Relaxed surfaces of Gd4Ga2O9 (P21/c)

Miller indices refer to the conventional cell with roughly a = 7.5 Å, b = 10.8 Å, c = 11.5 Å, beta = 108.1°. A slab's termination, or an adsorbate's site, needn't be the most stable one. Unless it was free, the lattice is the bulk crystal's, which may come from another functional.

A (001) slab (8 Ga, 16 Gd and 36 O atoms), relaxed in r2SCAN with the first 25 atoms held:
60
Lattice="7.5047 0 0 0 10.6843 0 0 0 27.6804" pbc="T T F"
O 4.57 7.784 11.58
O 0.846 2.583 11.756
Gd 2.952 1.219 11.918
Gd 6.714 1.018 12.131
O 4.743 10.448 12.351
O 1.2 10.629 12.737
O 6.752 8.212 13.027
Ga 1.007 8.841 12.953
O 6.838 5.325 13.108
O 2.895 5.389 13.14
Ga 4.979 8.785 13.058
Gd 4.893 4.107 13.293
Gd 1.088 3.943 13.633
O 3.225 2.541 13.819
O 6.417 2.526 13.979
O 1.463 8.158 14.572
O 4.655 8.144 14.733
Gd 6.793 6.742 14.919
Gd 2.987 6.577 15.259
O 4.985 5.296 15.411
O 1.042 5.359 15.443
Ga 2.901 1.899 15.493
O 1.128 2.472 15.524
Ga 6.873 1.844 15.598
O 6.68 0.055 15.815
O 1.081 10.663 7.767
Gd 6.64 1.244 7.995
O 4.725 10.655 8.009
Gd 2.887 1.272 8.3
O 5.015 2.741 8.384
O 0.733 2.65 8.569
O 6.595 8.108 9.524
Gd 0.877 9.424 9.537
Gd 4.931 9.546 9.892
O 6.76 0.19 10.037
Ga 4.702 3.422 10.014
O 2.925 2.822 10.133
Ga 1.155 3.454 10.118
O 2.817 10.589 10.055
O 1.024 5.245 10.45
O 4.883 5.116 10.73
Gd 6.72 6.565 11.113
Gd 2.931 6.261 11.184
O 1.428 7.939 11.379
O 5.108 2.471 11.555
O 3.097 0.16 15.984
Gd 1.19 9.57 16.311
Gd 4.888 9.423 16.581
O 6.883 8.18 16.671
O 2.933 8.283 16.794
O 3.27 3.047 16.906
O 6.56 2.918 17.075
Gd 1.124 4.117 17.251
Gd 4.951 4.404 17.408
O 2.926 5.642 17.751
O 6.914 5.506 18.094
Ga 6.899 7.312 18.335
Ga 2.922 7.368 18.39
O 4.924 7.871 18.51
O 1.144 7.963 18.796

A (20-1) slab (24 Ga, 48 Gd and 108 O atoms), relaxed in r2SCAN:
180
Lattice="10.6843 0 0 0 21.6758 0 0 0 27.1578" pbc="T T F"
O 7.778 8.011 7.829
O 8.362 11.348 7.863
O 7.818 15.106 7.876
O 10.419 8.673 7.999
Ga 8.788 9.573 8.021
O 8.03 0.529 8.095
O 10.412 4.266 8.136
Gd 9.53 6.526 8.179
Gd 9.349 13.409 8.19
O 10.623 15.264 8.155
Gd 9.135 16.903 8.192
O 8.031 19.019 8.192
Ga 8.85 20.598 8.209
Gd 9.754 2.068 8.29
O 10.581 20.928 8.475
O 7.925 5.911 9.641
O 2.352 10.618 9.55
Ga 7.049 15.113 9.589
O 2.698 17.734 9.598
O 8.363 2.748 9.683
O 2.66 13.962 9.685
O 10.552 17.667 9.749
Gd 6.542 1.083 9.849
O 5.748 3.389 9.816
O 0.013 12.558 9.799
Gd 1.404 15.792 9.781
O 2.798 2.8 9.943
Gd 1.147 4.487 9.943
Gd 6.691 7.971 9.886
Gd 0.95 8.988 9.89
O 8.383 9.59 9.894
Ga 1.845 12.344 9.912
Gd 6.416 18.6 9.916
Gd 1.163 19.493 9.892
Ga 1.926 1.269 10.038
Ga 7.314 4.238 10.014
O 0.077 6.633 10.001
O 5.526 9.796 9.965
Gd 6.973 11.48 9.97
O 5.728 20.7 9.988
O 2.575 21.341 10.042
O 0.248 1.941 10.133
O 8.033 13.559 10.056
O 7.915 16.736 10.053
O 5.42 15.31 10.245
O 2.904 5.301 11.085
Ga 3.389 17.648 11.326
O 2.575 8.439 11.417
O 8.102 0.609 11.466
Gd 4.3 3.446 11.518
Gd 3.971 10.372 11.451
O 5.421 12.187 11.507
O 7.792 19.121 11.512
O 5.315 7.086 11.582
Gd 4.137 14.135 11.57
O 10.595 15.339 11.635
Ga 3.515 6.886 11.734
Ga 8.881 9.654 11.684
O 2.532 12.196 11.669
Gd 9.444 17.343 11.739
O 5.036 18.428 11.728
O 10.437 19.982 11.68
Gd 4.134 20.764 11.676
O 5.237 1.286 11.794
O 7.9 4.275 11.783
O 0.035 4.359 11.841
Gd 9.267 6.187 11.825
Gd 9.658 13.232 11.751
Gd 9.442 2.482 11.901
O 10.664 9.486 11.856
O 2.763 16.04 11.927
O 2.4 19.128 11.909
Ga 8.764 20.629 11.9
O 7.963 8.077 11.972
O 8.15 11.285 11.978
O 2.712 3.1 13.244
O 2.521 21.568 13.218
O 7.786 16.87 13.281
O 5.36 9.87 13.446
Ga 1.899 12.258 13.406
O 8.214 13.69 13.355
Gd 6.657 0.845 13.522
O 5.381 4.032 13.54
Ga 7.176 4.267 13.503
O 2.845 6.743 13.49
O 10.661 6.762 13.491
Gd 6.558 12.022 13.54
O 5.591 14.432 13.547
O 0.039 1.745 13.618
Gd 1.316 4.932 13.637
Gd 6.346 7.795 13.574
Gd 1.24 8.672 13.569
O 0.249 13.021 13.61
Gd 1.215 15.431 13.618
Gd 6.582 18.78 13.589
Gd 1.003 19.658 13.584
Ga 1.834 1.509 13.655
O 0.018 17.583 13.712
O 5.318 20.69 13.667
O 8.187 20.709 13.668
O 2.872 13.763 13.802
Ga 7.241 15.195 13.752
O 8.054 2.677 13.914
O 7.864 5.884 13.939
O 2.444 10.583 13.877
O 7.743 8.325 15.249
O 8.106 11.412 15.23
O 2.808 16.168 15.18
O 2.621 19.375 15.186
O 5.377 1.418 15.318
Gd 4.1 3.295 15.258
Ga 3.423 6.823 15.259
O 5.321 17.967 15.302
Gd 3.925 21.265 15.333
O 2.558 1.502 15.375
O 10.58 4.491 15.364
O 10.379 9.024 15.429
Gd 4.102 10.109 15.419
Gd 4.316 14.22 15.407
Ga 8.857 20.567 15.424
Gd 9.477 6.688 15.483
O 5.095 7.47 15.478
O 5.253 12.114 15.523
O 7.874 15.257 15.489
Ga 3.539 17.798 15.475
Gd 9.643 2.331 15.64
O 2.45 8.331 15.646
Gd 9.48 13.317 15.589
O 10.657 20.367 15.576
O 2.76 5.167 15.692
O 0.079 15.265 15.651
Gd 9.313 17.08 15.707
O 7.917 19.013 15.74
Ga 8.732 9.804 15.832
O 8.247 0.475 16.073
O 0.078 12.142 16.912
O 5.59 3.835 17.025
Ga 1.972 1.538 17.144
Ga 7.268 4.507 17.121
O 7.917 6.111 17.116
O 2.574 10.716 17.105
O 2.691 13.894 17.101
Gd 6.489 1.289 17.216
O 8.14 2.977 17.215
O 0.387 6.752 17.169
Gd 1.074 8.853 17.242
Ga 7.188 15.108 17.246
Gd 1.631 15.972 17.189
O 0.184 17.656 17.193
O 5.419 20.819 17.157
O 0.407 2.387 17.342
Gd 1.2 4.693 17.309
Gd 6.506 7.959 17.266
O 3.04 17.862 17.265
Gd 6.292 18.464 17.269
Gd 1.349 19.482 17.273
O 5.211 9.785 17.409
Gd 6.746 11.66 17.377
O 5.355 14.894 17.358
O 3.021 3.029 17.475
O 8.003 13.491 17.472
O 2.583 21.541 17.517
O 8.041 9.719 17.559
Ga 1.707 12.339 17.569
O 7.695 16.834 17.607
O 5.24 6.525 18.683
Gd 4.412 3.708 18.868
Ga 3.509 6.855 18.949
O 5.07 1.511 19.022
O 2.69 8.433 18.966
Gd 3.793 10.549 18.966
O 5.282 12.189 19.002
Gd 4.007 14.044 18.968
Gd 4.188 20.926 18.98
O 2.689 5.248 19.063
Ga 3.445 17.879 19.138
O 5.077 18.779 19.159
O 2.476 12.346 19.281
O 3.02 16.105 19.295
O 2.435 19.441 19.329

A (011) slab (16 Ga, 32 Gd and 72 O atoms), relaxed in r2SCAN:
120
Lattice="7.5047 0 0 3.5645 15.2177 0 0 0 30.7367" pbc="T T F"
O 3.145 4.155 7.748
O 6.328 4.006 7.926
Ga 2.909 2.558 8.415
Ga 6.788 2.475 8.607
Gd 8.542 5.085 8.588
O 1.105 2.528 8.693
Gd 4.706 5.527 8.784
O 2.606 6.572 8.881
O 6.863 6.434 9.133
O 8.51 13.128 9.144
O 4.642 13.162 9.145
O 3.623 1.318 9.392
O 2.752 9.727 9.535
O 6.638 9.773 9.45
O 6.509 1.337 9.917
Ga 6.488 8.061 9.941
Gd 6.6 14.105 9.861
Ga 2.94 8.006 9.977
Gd 4.703 11.114 10.035
Gd 8.458 11.094 10.097
Gd 10.307 14.085 10.094
O 4.726 7.557 10.25
O 4.675 4.438 10.662
O 1.081 4.491 10.708
O 2.844 12.088 10.937
O 6.566 12.172 11.05
O 4.956 15.151 11.228
Gd 0.979 2.155 11.309
Gd 4.759 1.987 11.384
O 8.086 14.931 11.385
Gd 6.663 5.304 11.746
O 6.901 7.671 11.71
O 2.591 7.474 11.755
Gd 2.856 5.17 12.092
O 2.87 2.868 12.295
O 4.649 10.426 12.313
O 6.675 2.914 12.388
O 8.557 10.416 12.471
O 10.331 14.19 12.706
Gd 4.731 8.244 12.787
Ga 4.606 14.636 12.968
Gd 2.865 11.768 13.074
Ga 8.547 14.52 13.096
O 4.983 5.942 13.2
Gd 8.497 8.245 13.175
Gd 6.563 11.425 13.166
O 8.214 5.819 13.315
O 4.718 0.994 13.795
O 5.049 13.096 13.833
O 1.168 1.024 13.856
O 8.264 12.931 13.957
O 6.485 8.9 14.223
O 3.025 8.536 14.351
Gd 2.956 2.352 14.543
O 2.903 4.802 14.464
Gd 6.669 2.005 14.583
Ga 4.687 5.216 14.852
Ga 8.635 5.162 14.961
O 5.081 3.449 15.137
O 0.817 3.389 15.358
O 3.125 11.4 15.381
O 6.366 11.34 15.603
Ga 2.811 9.627 15.778
Ga 6.759 9.572 15.888
Gd 8.491 12.436 16.196
Gd 4.777 12.784 16.155
O 8.543 9.987 16.276
O 8.422 6.251 16.389
O 4.961 5.888 16.517
O 3.182 1.858 16.783
O 6.398 1.693 16.906
O 6.728 13.795 16.945
O 10.279 13.763 16.887
O 3.232 8.97 17.424
O 6.464 8.846 17.54
Ga 2.899 0.269 17.643
Gd 4.883 3.363 17.573
Gd 2.95 6.543 17.564
Gd 1.077 3.021 17.665
Ga 6.841 0.152 17.771
O 1.115 0.599 18.034
Gd 6.715 6.545 17.952
O 2.889 4.373 18.269
O 6.797 4.362 18.427
O 4.772 11.874 18.351
O 8.576 11.92 18.445
Gd 8.59 9.618 18.647
O 4.545 7.118 19.03
O 8.856 7.315 18.985
Gd 4.784 9.485 18.992
Gd 2.964 12.635 19.427
Gd 6.688 12.802 19.355
O 6.925 15.076 19.355
O 10.054 14.856 19.512
O 4.88 2.617 19.69
O 1.097 2.701 19.802
O 2.861 10.298 20.031
O 6.771 10.35 20.076
O 6.721 7.231 20.49
Gd 1.139 0.704 20.645
Gd 2.989 3.695 20.642
Gd 6.743 3.674 20.705
Ga 4.958 6.727 20.798
Ga 8.506 6.783 20.762
O 4.936 13.452 20.821
Gd 4.846 0.684 20.879
O 1.19 5.061 21.205
O 4.808 5.016 21.29
O 7.821 13.473 21.35
O 6.804 1.627 21.595
O 2.936 1.661 21.596
O 4.582 8.354 21.607
O 8.84 8.216 21.859
Gd 6.739 9.262 21.954
O 10.34 12.261 22.046
Gd 2.904 9.704 22.15
Ga 4.657 12.315 22.131
Ga 8.536 12.232 22.324
O 5.118 10.783 22.812
O 8.3 10.634 22.99

A (110) slab (16 Ga, 32 Gd and 72 O atoms), relaxed in r2SCAN:
120
Lattice="11.4075 0 0 -2.345 12.8443 0 0 0 27.9782" pbc="T T F"
O 8.843 11.86 7.727
Gd 8.473 9.87 7.991
O 1.523 1.742 8.141
O 2.264 11.99 8.602
Ga 0.618 0.262 8.718
O 1.363 5.772 8.667
Gd 0.954 3.727 8.949
O 2.336 8.879 8.991
O 6.118 6.418 9.118
O 5.296 2.695 9.221
O -1.365 9.421 9.254
Gd 0.777 10.394 9.271
O 7.695 0.093 9.368
Gd 3.622 1.232 9.418
Ga 2.025 7.199 9.521
Ga 3.802 11.928 9.562
O 7.156 9.766 9.685
O -0.298 12.386 9.684
Gd 4.701 4.703 10.023
O 2.721 3.405 10.112
Gd 5.191 8.368 10.153
O 10.967 0.55 10.255
Ga 7.487 6.031 10.28
Gd 7.002 2.019 10.422
O 9.224 6.525 10.392
O 3.648 6.732 10.384
O 4.483 10.553 10.622
O 5.448 0.32 10.815
O -0.269 3.643 10.845
Gd 6.746 11.858 10.798
O 6.915 4.399 10.992
O 1.113 7.353 11.198
Gd 8.834 8.828 11.204
Ga 10.585 1.959 11.431
O 6.924 7.45 11.432
O 0.515 10.52 11.5
O 8.872 1.427 11.779
Gd -0.572 5.823 11.783
O 3.144 1.16 11.942
Gd -0.943 12.369 11.87
O 8.65 11.009 11.951
Ga 0.668 8.87 12.234
Gd 2.194 3.253 12.341
O 4.178 4.648 12.293
Ga 4.836 0.791 12.486
O 4.747 8.4 12.538
O 6.125 2.111 12.602
Gd 3.03 6.71 12.638
O -0.954 8.117 12.685
O 0.427 1.644 12.751
Gd 3.906 10.493 12.925
O 1.301 5.231 13.028
O 5.948 11.576 12.962
Gd 6.253 4.256 13.245
Ga 6.348 7.743 13.182
O 2.098 8.9 13.362
O 7.78 8.761 13.614
O 9.621 5.541 13.678
Gd 7.85 0.892 13.843
O 3.123 12.518 13.774
Gd 7.929 10.978 14.135
O -1.096 12.195 14.204
O 6.159 6.328 14.301
O 7.998 3.108 14.365
O 2.273 2.97 14.617
Gd 9.526 7.614 14.733
Ga 9.432 4.126 14.796
O 9.831 0.294 15.016
O 3.07 6.638 14.95
Gd 0.467 1.377 15.053
O 3.944 10.225 15.227
O 5.326 3.753 15.294
Gd 1.342 5.16 15.34
O -0.375 3.469 15.441
O -1.753 9.758 15.376
Ga -0.464 11.078 15.492
Gd 2.177 8.616 15.636
Ga 3.704 3 15.744
O 0.194 7.222 15.685
O 7.129 0.86 16.027
O 1.228 10.709 16.036
Gd 2.97 12.345 16.108
Gd 4.944 6.046 16.195
O 6.908 10.444 16.2
O 3.856 1.349 16.477
O 8.855 4.42 16.546
Ga 5.194 9.91 16.547
Gd 6.946 3.042 16.774
O 3.259 4.516 16.781
O 8.864 7.47 16.986
O 4.642 8.226 17.134
Gd 9.033 0.011 17.18
O -1.076 11.549 17.164
O -0.11 1.316 17.357
O 0.724 5.137 17.594
O 6.556 5.344 17.586
Gd 8.778 9.85 17.556
Ga 8.293 5.838 17.698
O 4.812 11.319 17.724
Gd 10.589 3.501 17.825
O 1.651 8.464 17.866
Gd -0.329 7.166 17.955
O 8.623 2.103 18.293
O 2.325 12.328 18.294
Ga -1.775 12.785 18.416
Ga 2.347 4.671 18.458
Gd 0.75 10.637 18.559
O 8.084 11.776 18.61
Gd 3.595 1.475 18.707
O 5.736 2.448 18.723
O -0.924 9.175 18.757
O 9.661 5.451 18.86
O 2.037 2.991 18.989
Gd 3.418 8.143 19.029
O 3.008 6.098 19.313
Ga 3.753 11.607 19.261
O -0.237 12.723 19.377
O 2.849 10.128 19.838
Gd 7.306 1.999 19.986
O 6.935 0.01 20.252
